Relaxed surfaces of OsHf16Zn15O48 (P1)

Miller indices refer to the conventional cell with roughly a = 9.4 Å, b = 9.4 Å, c = 11.4 Å, alpha = 85.2°, beta = 69.8°, gamma = 96.2°. A slab's termination, or an adsorbate's site, needn't be the most stable one. Unless it was free, the lattice is the bulk crystal's, which may come from another functional.

A (1-10) slab (32 Hf, 96 O, 2 Os and 30 Zn atoms), relaxed in r2SCAN with the first 63 atoms held:
160
Lattice="11.3671 0 0 -4.0225 11.8633 0 0 0 28.9" pbc="T T F"
O 6.249 1.706 11.997
O 0.516 1.818 12.009
Hf -1.178 10.108 12.078
Hf 4.515 10.08 12.078
O 0.829 6.842 12.373
O 6.48 6.772 12.382
Zn 1.867 11.662 12.473
Zn -3.805 11.76 12.462
O 2.062 4.143 12.561
O 7.724 4.053 12.638
Hf 2.442 2.097 12.846
O -3.076 9.491 12.823
Hf 8.139 1.974 12.925
O -1.996 6.673 12.949
O 3.666 6.682 12.931
O 2.591 9.57 12.873
O 2.39 0.02 13.186
O 4.135 11.831 13.24
Zn -0.258 3.648 13.306
Zn 5.547 3.574 13.391
O -0.237 9.347 13.736
O 5.469 9.302 13.715
Hf 2.035 5.791 13.763
Hf 7.739 5.756 13.778
O 9.748 2.444 14.099
O 4.05 2.453 14.071
Zn 5.122 7.376 14.095
Zn -0.613 7.448 14.158
O 1.216 11.594 14.353
O 6.936 11.589 14.363
O 5.849 5.15 14.547
O 0.151 5.156 14.526
O 1.23 2.339 14.628
Hf 7.376 9.501 14.649
O 6.894 2.308 14.651
Hf 1.655 9.566 14.772
Zn -1.052 11.235 14.95
O 1.653 7.525 14.956
O 7.374 7.489 14.963
Zn 4.818 11.193 14.979
O 8.669 4.948 15.424
O 2.985 4.99 15.418
Hf -0.381 1.44 15.511
Hf 5.25 1.403 15.518
Zn 2.606 3.077 15.846
O -2.346 9.984 15.768
O 3.428 9.996 15.756
Zn 8.298 3.041 15.881
O 4.564 7.23 16.004
O -1.182 7.253 16.053
O 3.343 0.83 16.232
O 9.066 0.823 16.27
Hf -0.793 5.177 16.352
Hf 4.918 5.166 16.355
O 6.211 9.815 16.402
O 0.487 9.84 16.482
O 4.9 3.141 16.687
O -0.797 3.154 16.682
Zn 2.254 6.704 16.663
Zn 7.949 6.791 16.737
O 6.179 0.532 17.102
O 0.532 0.64 17.153
Hf 4.61 8.858 17.2
O 7.369 5.064 7.479
O 1.638 5.09 7.554
O 8.05 1.38 7.708
O -2.105 7.663 7.746
O 3.603 7.621 7.765
O 2.348 1.445 7.889
Hf 8.175 3.225 8.054
Hf 2.421 3.302 8.247
Zn 5.679 4.889 8.402
Zn -0.102 4.931 8.46
O -0.073 10.234 8.516
O 5.621 10.208 8.501
O 10.014 3.55 8.663
Hf 7.839 6.849 8.688
Hf 2.141 6.853 8.695
Zn 2.951 0.003 8.901
Zn 8.677 0.018 8.86
O 4.294 3.705 8.901
Zn -0.931 8.575 8.91
Zn 4.753 8.569 8.914
O 5.244 0.735 9.205
O 10.768 0.723 9.308
O 5.786 6.506 9.386
O 0.077 6.587 9.357
O 6.998 3.392 9.618
Hf 1.569 10.634 9.634
Hf 7.222 10.625 9.668
O 1.191 3.502 9.79
O 1.837 8.594 9.773
O 7.486 8.568 9.776
O 8.738 5.958 10.177
Hf 5.323 2.314 10.346
O 2.982 6.027 10.261
Hf -0.485 2.394 10.365
O -2.235 11.028 10.354
O 3.491 11.024 10.351
Os 3.083 3.976 10.707
Zn 8.447 4.161 10.895
O -1.246 8.409 10.939
O 4.473 8.388 10.945
O 3.442 1.918 11.091
O 9.034 2.142 11.111
Hf 4.849 6.334 11.229
Hf -0.777 6.388 11.25
O 0.584 10.814 11.314
O 6.294 10.798 11.378
O -0.819 4.347 11.487
O 4.976 4.264 11.55
Zn 7.863 8.014 11.623
Zn 2.201 8.087 11.648
O 6.557 5.62 17.449
Hf -1.081 8.953 17.424
Zn 7.714 10.571 17.403
O 0.856 5.607 17.468
Os 2.215 10.308 17.459
O 2.204 2.935 17.789
O 7.863 2.869 17.821
O 2.587 8.254 17.863
Hf 8.008 0.844 17.993
Hf 2.351 0.945 18.001
O 3.669 5.455 18.04
O 8.337 8.306 17.964
O 9.345 5.405 18.06
O 4.071 10.596 18.42
O -1.783 10.665 18.394
Zn -1.019 3.019 18.755
Zn 4.664 3.05 18.764
O 5.384 7.957 18.941
O 0.698 10.196 18.905
O -0.324 7.896 19.046
O 6.541 10.291 18.969
O 4.164 1.171 19.078
O 9.825 1.167 19.14
Hf 2.044 4.626 19.164
Hf 7.718 4.599 19.166
Zn -0.521 5.988 19.196
Zn 5.208 6.046 19.17
Hf 1.629 8.342 19.61
Hf 7.302 8.374 19.637
O 0.137 4.234 19.67
O 5.8 4.267 19.664
O 1.369 0.788 20.038
O 7.053 0.754 20.004
O 1.933 6.485 20.102
O 7.548 6.485 20.08
Hf 1.257 11.621 20.105
Hf 6.932 11.66 20.241
O 3.089 3.451 20.36
O 8.749 3.472 20.402
Zn -1.678 10.728 20.448
Zn 4.049 10.701 20.459
O 2.377 9.845 20.816
Zn 2.977 1.677 20.868
Zn 8.623 1.685 20.858
O -3.306 9.844 20.92
O -0.298 11.741 21.371
O 5.339 11.753 21.452

A (110) slab (32 Hf, 96 O, 2 Os and 30 Zn atoms), relaxed in r2SCAN with the first 61 atoms held:
160
Lattice="11.3671 0 0 2.4514 13.7314 0 0 0 26.4464" pbc="T T F"
O 5.652 5.502 11.032
O 11.363 5.506 11.036
O 2.831 6.103 11.179
O 8.504 6.075 11.18
Zn 6.993 9.812 11.171
Zn 12.863 9.839 11.215
O 4.959 2.514 11.293
O 10.657 2.535 11.3
Hf 4.015 4.339 11.381
Hf 9.726 4.341 11.393
O 7.793 3.395 11.512
O 2.11 3.398 11.555
O 6.409 13.214 11.932
Zn 4.24 12.438 11.968
O 12.227 13.282 12.021
Hf 6.867 6.877 12.123
O 6.87 0.492 12.185
Hf 12.56 6.876 12.151
O 1.165 0.564 12.279
Os 10.323 12.332 12.251
O 11.473 10.542 12.456
O 5.7 10.553 12.469
Zn 4.55 1.206 12.724
O 10.636 7.638 12.707
O 2.889 11.176 12.677
O 8.532 11.258 12.656
Zn 10.355 1.286 12.803
O 4.969 7.584 12.784
Hf 9.7 9.533 12.826
Hf 4.054 9.408 12.884
O 2.147 8.463 13.026
O 7.809 8.487 12.982
Zn 7.414 3.707 13.448
O 4.011 4.546 13.421
O 9.708 4.55 13.435
Zn 1.739 3.739 13.486
Hf 6.858 11.935 13.589
O 6.878 5.6 13.722
Hf 12.656 11.915 13.68
O 1.148 5.618 13.767
O 3.189 1.925 13.974
O 8.858 1.897 13.963
O 6.038 2.446 14.111
O 11.703 2.467 14.143
Zn 10.238 6.33 14.12
Hf 7.25 0.652 14.245
Zn 4.529 6.282 14.218
O 4.963 12.644 14.258
O 10.679 12.56 14.349
Hf 1.58 0.724 14.372
O 7.775 13.532 14.473
O 13.508 13.513 14.584
Zn 7.432 8.793 14.904
O 4.052 9.6 14.911
O 9.698 9.594 14.875
Zn 1.8 8.726 14.972
Hf 4.427 3.273 15.061
Hf 10.058 3.278 15.099
O 12.609 10.623 15.233
O 6.863 10.673 15.212
O 8.874 6.975 15.401
O 2.965 11.59 7.53
O 8.633 11.574 7.526
Zn 6.723 11.207 7.656
Zn 12.428 11.228 7.694
O 5.774 12.859 7.934
Hf 3.437 5.592 7.979
Hf 9.152 5.624 8.025
O 5.433 9.724 8.048
O 11.44 12.853 7.962
O 8.193 8.824 8.143
O 11.119 9.744 8.087
O 1.583 6.091 8.239
O 2.515 8.851 8.163
O 7.28 6.071 8.261
Zn 9.545 13.134 8.293
Zn 3.858 13.145 8.372
Hf 6.47 8.047 8.496
Hf 12.161 8.078 8.547
O 4.635 6.924 8.6
O 10.331 6.952 8.69
O 0.655 2.971 9.005
O 6.313 2.975 8.995
Hf 9.306 10.342 8.981
Hf 3.647 10.366 8.968
Zn 4.496 2.241 9.201
Zn 10.208 2.204 9.211
O 3.654 4.148 9.203
O 9.39 4.149 9.205
O 5.761 0.354 9.4
O 11.418 0.357 9.476
Zn 1.021 4.705 9.608
O 2.986 1.133 9.735
O 8.672 1.138 9.733
Zn 6.74 4.682 9.657
O 7.406 11.134 9.817
O 13.116 11.187 9.842
Hf 6.487 12.977 9.854
Hf 12.058 12.952 9.942
O 4.575 11.947 10.084
O 10.221 11.921 10.155
O 6.39 8.108 10.447
O 12.156 8.146 10.49
Hf 1.285 1.777 10.582
Hf 6.968 1.766 10.56
Zn 4.189 7.38 10.575
Zn 9.887 7.39 10.671
O 3.62 9.226 10.789
O 9.272 9.231 10.774
O 3.153 7.073 15.481
O 11.698 7.543 15.511
O 2.487 4.012 15.628
O 8.255 4.028 15.69
O 6.098 7.587 15.666
Zn 4.468 11.38 15.738
Hf 7.234 5.693 15.786
Hf 1.56 5.795 15.79
O 5.3 4.904 15.92
Zn 10.16 11.295 15.861
O 11.088 4.807 16.107
O 7.253 0.807 16.262
O 1.713 1.127 16.405
Zn 5.025 0.082 16.452
Hf 10.136 8.291 16.55
Zn 13.026 13.698 16.489
O 10.135 1.881 16.618
O 4.55 1.975 16.631
Hf 4.52 8.357 16.662
O 3.152 12.07 17.04
Hf 7.146 10.829 17.156
Hf 12.849 10.774 17.187
O 8.859 11.97 17.154
O 6.011 12.567 17.171
Zn 2.008 3.106 17.339
O 11.689 12.497 17.294
O 8.228 9.07 17.394
O 11.097 9.834 17.381
O 2.563 9.086 17.484
O 5.425 9.887 17.526
O 1.232 6.093 17.774
O 7.089 5.813 17.876
Hf 9.988 13.703 17.949
Zn 4.908 5.132 18.044
Hf 4.371 13.696 17.96
Os 10.816 5.109 18.125
O 9.917 6.916 18.082
O 4.335 7.005 18.164
Zn 8.006 7.372 18.207
O 3.471 3.829 18.328
Zn 2.473 7.32 18.339
O 11.834 3.452 18.421
O 5.772 0.486 18.63
Hf 10.315 2.057 18.565
Hf 4.615 2.18 18.631
O 0.129 0.475 18.714
Zn 7.643 4.111 18.836
O 2.99 1.086 19.117
O 8.612 1.198 19.063
O 5.936 3.621 19.147
O 9.466 4.028 19.056

A (111) slab (32 Hf, 96 O, 2 Os and 30 Zn atoms), relaxed in r2SCAN with the first 60 atoms held:
160
Lattice="11.9792 0 0 -5.7956 12.6875 0 0 0 27.7539" pbc="T T F"
O 5.83 7.186 11.566
O 1.945 1.719 11.799
Zn 8.357 4.842 11.779
Hf -4.905 10.917 11.825
O 6.417 4.506 11.922
O -2.876 11.284 11.98
Zn 3.505 0.512 12.058
O 7.44 1.606 12.056
Hf 2.295 6.541 12.25
O -2.074 8.619 12.261
Zn 4.917 8.745 12.345
O 2.296 11.116 12.346
Hf 9.448 2.104 12.562
O -1.435 5.609 12.601
O -0.539 2.49 12.72
O 2.994 8.418 12.672
O 3.956 5.503 12.829
Zn 0.103 4.367 12.861
Hf -1.199 10.404 13.005
O -5.582 12.442 12.986
O 4.641 2.343 13.141
Zn 1.37 12.673 13.164
O 6.962 9.496 13.282
Hf 5.955 6.018 13.357
O -0.561 12.306 13.416
O 7.967 6.385 13.518
O 0.474 9.388 13.581
Hf 1.041 1.523 13.749
O 8.777 3.717 13.672
Zn -3.468 8.302 13.657
Zn 3.655 3.872 13.922
O 1.187 6.243 13.932
O 9.395 0.679 14.02
Hf 2.476 9.901 14.1
O 1.727 3.48 14.173
O 2.782 0.606 14.322
O 4.441 10.389 14.277
O 5.295 7.64 14.428
Hf -2.346 5.506 14.516
Zn 0.241 7.792 14.749
O -2.29 10.118 14.693
O 5.865 4.597 14.827
Os 5.273 12.278 14.793
Hf 4.804 1.12 14.863
O 6.817 1.455 15.006
O -1.691 7.382 14.981
Zn 7.393 3.35 15.065
O -0.687 4.489 15.109
Hf 6.086 9.5 15.209
O 1.795 11.496 15.18
O -0.02 1.393 15.528
Zn -3.116 11.711 15.519
Hf 1.315 4.978 15.642
O 2.363 8.484 15.586
O 3.319 5.373 15.778
Zn 3.923 7.272 15.811
O 7.81 8.418 15.792
O -5.055 11.318 15.75
Hf 8.547 0.539 15.938
O 4.116 2.705 15.953
O -2.666 7.604 6.895
O 5.564 3.4 7.184
O 2.703 7.8 7.52
O -4.567 11.464 7.463
Zn 4.333 2.214 7.916
O 4.611 0.318 8.05
O 8.872 5.074 8.083
Zn 2.204 6.202 8.123
Hf 7.046 3.946 8.242
O 8.928 2.626 8.317
Zn 6.132 10.408 8.258
Os -2.521 6.862 8.373
O 1.915 4.561 8.635
O 5.738 8.403 8.63
Hf -3.401 12.441 8.611
O 2.552 1.805 8.733
O 4.319 10.656 8.801
Hf 3.712 8.545 8.962
Hf -1.679 3.744 9.228
O 6.275 5.553 9.209
O -2.111 11.098 9.263
O -1.122 5.711 9.473
O -1.639 8.182 9.465
Zn 8.259 1.35 9.582
O 6.693 2.628 9.644
Hf -0.312 12.087 9.572
O 1.74 12.278 9.606
O -0.039 2.731 9.73
Hf 6.98 7.439 9.896
Hf 2.019 3.292 10.083
O 2.467 9.603 10.088
O -4.78 12.233 10.172
Zn 4.624 5.432 10.263
O 3.376 6.91 10.26
Zn -2.54 9.665 10.373
O 4.074 3.588 10.483
O 7.545 9.31 10.532
Hf 3.456 11.344 10.501
O 8.663 6.469 10.649
Zn -0.087 1.045 10.691
O 4.949 0.78 10.842
O 9.902 0.683 10.968
O 9.417 3.468 10.966
Hf -1.257 6.999 11.123
O -0.36 10.588 11.139
Zn 1.108 9.371 11.32
Hf 5.7 2.666 11.371
O 0.628 7.497 11.441
O 1.484 4.756 11.549
O 5.066 10.452 11.459
Zn 10.688 2.781 15.594
Zn 0.157 10.923 15.853
O 8.495 5.209 16.252
Zn 7.213 6.632 16.286
Hf -2.24 8.866 16.352
O -1.163 12.272 16.359
O 9.053 2.484 16.499
O -0.186 9.176 16.54
Hf 4.924 4.453 16.758
O 0.685 6.442 16.901
O 4.932 9.028 16.864
O 4.378 12.394 16.851
O 1.282 3.504 17.158
O 5.558 6.404 17.274
O 6.632 3.58 17.449
Hf -5.638 12.671 17.391
Zn 3.056 2.41 17.641
Hf 1.471 8.27 17.561
O 7.332 0.236 17.677
O -2.683 10.383 17.737
O 2.224 0.562 17.751
O -2.428 7.436 17.872
Hf 8.546 4.028 18.056
Zn -0.745 6.399 18.246
O 2.141 10.039 18.158
Hf -1.808 12.308 18.244
O -1.377 4.535 18.28
O 3.812 4.107 18.386
Zn 6.521 1.945 18.527
O 3.059 7.208 18.51
Hf 4.921 8.051 18.461
O 4.756 1.324 18.748
Hf 0.168 3.42 18.73
O -0.494 1.497 18.779
O 6.44 11.306 18.812
Zn 2.593 5.386 19.06
O 0.114 7.99 19.082
O 6.832 8.179 19.087
Hf 1.622 11.595 19.07
Zn -4.146 10.11 19.175
Zn 9.679 1.071 19.318
O 8.342 2.41 19.256
O -0.391 11.236 19.414
O 8.193 5.396 19.477
Hf 8.495 7.312 19.499
Zn -1.055 9.398 19.607
Zn 4.604 10.501 19.778
O 1.174 4.524 19.918
O 3.298 12.086 20.016
O -2.806 9.059 20.307

A (1-11) slab (32 Hf, 96 O, 2 Os and 30 Zn atoms), relaxed in r2SCAN with the first 69 atoms held:
160
Lattice="11.9792 0 0 2.7336 12.2249 0 0 0 28.8693" pbc="T T F"
O 5.856 1.238 11.817
Zn 8.369 4.433 11.783
O 6.654 9.772 11.775
O 13.434 10.199 11.874
Hf 7.762 11.476 11.9
Zn 4.708 5.587 12.194
O 11.111 6.561 12.231
Hf 1.396 0.349 12.31
O 6.1 7.004 12.388
O 3.985 3.344 12.518
O 11.298 12.222 12.472
Hf 9.75 1.729 12.616
O 10.597 3.651 12.56
Zn 13.02 6.888 12.638
O 3.38 0.308 12.732
Zn 9.39 8.008 12.991
O 3.776 8.845 13.015
Hf 6.007 2.858 13.085
O 10.762 9.421 13.215
O 8.642 5.7 13.281
O 1.182 2.225 13.424
O 8.019 2.75 13.433
Hf 2.244 4.007 13.372
O 3.147 5.967 13.367
Zn 5.708 9.118 13.4
Hf 10.65 5.247 13.828
Zn 13.978 10.256 13.795
O 8.462 11.247 13.811
O 3.393 11.676 13.968
O 5.844 4.695 14.125
O 13.278 8.144 14.128
Zn 10.384 11.606 14.102
O 12.643 5.129 14.228
Hf 6.967 6.406 14.241
O 7.83 8.355 14.173
Zn 3.961 0.494 14.616
O 10.304 1.422 14.569
Hf 3.293 7.56 14.649
O 5.319 1.935 14.772
O 10.507 7.088 14.91
O 5.942 10.443 14.868
O 12.429 10.75 14.945
Zn 12.225 1.588 15.06
O 5.305 7.467 15.059
Hf 11.554 8.834 15.146
Zn 8.596 2.885 15.323
O 2.93 3.785 15.362
Hf 7.943 9.978 15.431
O 9.98 4.308 15.547
O 7.841 0.631 15.621
O 2.375 0.861 15.749
Zn 4.858 4.075 15.726
O 3.177 9.41 15.708
Hf 4.269 11.119 15.82
O 9.908 9.852 15.935
Zn 1.306 5.18 16.11
Hf 9.808 0.119 16.21
O 7.619 6.129 16.153
O 2.646 6.636 16.358
O 12.495 2.957 16.461
O 7.068 3.248 16.539
Zn 9.56 6.306 16.472
O 7.763 11.846 16.461
O 11.836 0.003 16.59
Hf 6.191 1.317 16.615
Hf 2.517 2.477 17.002
Zn 5.915 7.601 16.967
O 12.392 8.481 17.009
O 7.262 9.066 17.128
O 10.274 4.066 7.502
Zn 11.859 4.839 7.953
O 2.662 6.893 8.349
O 11.921 0.719 8.443
Zn 8.081 6.105 8.378
O 1.591 4.021 8.467
O 7.533 4.184 8.494
O 9.366 7.438 8.586
Zn 4.428 7.172 8.857
Hf 9.375 3.488 9.133
O 6.291 6.489 9.15
Zn 13.111 8.151 9.062
Hf 0.863 2.225 9.159
O 4.791 2.818 9.236
O 12.132 6.308 9.188
O 7.168 9.351 9.185
Zn 13.547 11.648 9.182
O 14.083 9.775 9.261
Zn 9.064 9.365 9.494
Hf 5.801 4.347 9.6
Hf 2.133 5.558 9.799
O 11.295 3.238 9.887
Zn 5.757 10.63 9.899
O 11.759 11.736 9.87
O 4.768 8.555 10.144
O 11.282 8.781 10.096
O 9.344 5.138 10.237
Hf 10.446 6.911 10.242
O 6.878 12.128 10.186
O 4.118 5.414 10.272
Zn 4.029 1.792 10.633
Hf 6.746 8.018 10.616
Zn 7.572 0.692 10.744
O 1.972 1.806 10.788
O 8.735 2.326 10.775
O 9.424 10.792 10.882
O 2.013 7.388 10.979
Hf 3.048 9.266 11
O 4.11 11.062 10.998
O 8.738 7.81 11.165
Hf 11.498 10.38 11.342
O 6.466 4.171 11.462
O 1.426 4.682 11.553
Os 12.296 2.857 11.652
O 11.395 0.948 11.788
Hf 10.841 3.669 17.334
Zn 2.184 9.138 17.337
O 5.07 5.248 17.367
O 11.715 5.564 17.373
O 9.719 1.947 17.453
O 4.44 2.048 17.613
O 5.074 10.912 17.772
O 11.922 11.218 17.77
Hf 7.087 4.91 17.864
Os 10.788 9.436 17.889
O 2.582 4.257 17.956
Hf 3.379 6.174 18.086
O 9.82 7.553 18.084
Zn 6.653 12.102 18.062
O 9.102 4.522 18.305
O 4.319 7.971 18.315
O 7.036 0.954 18.487
Zn 3.118 12.121 18.491
O 1.871 1.269 18.658
O 7.064 6.717 18.757
Hf 8.03 8.459 18.796
Hf 11.784 6.941 18.944
Zn 8.322 2.44 18.962
O 2.521 10.12 18.98
O 9.097 10.262 18.964
O 11.853 3.395 19.257
O 6.617 3.592 19.342
Zn 4.85 2.971 19.398
O 1.764 6.27 19.374
Hf 4.744 9.786 19.375
Hf 12.46 10.767 19.598
Zn 1.695 4.191 19.691
O 11.83 8.861 19.681
O 10.913 0.317 19.751
O 6.538 9.253 19.904
Hf 9.247 11.939 19.864
O 4.533 0.387 19.999
Zn 9.742 4.706 20.178
O 3.223 3.039 20.392
O 10.858 6.109 20.398
Hf 2.5 1.096 20.531
Hf 11.204 2.049 20.532
O 4.605 11.399 20.521
O 9.394 2.89 20.668
O 11.005 11.654 20.693
O 0.905 1.803 21.52
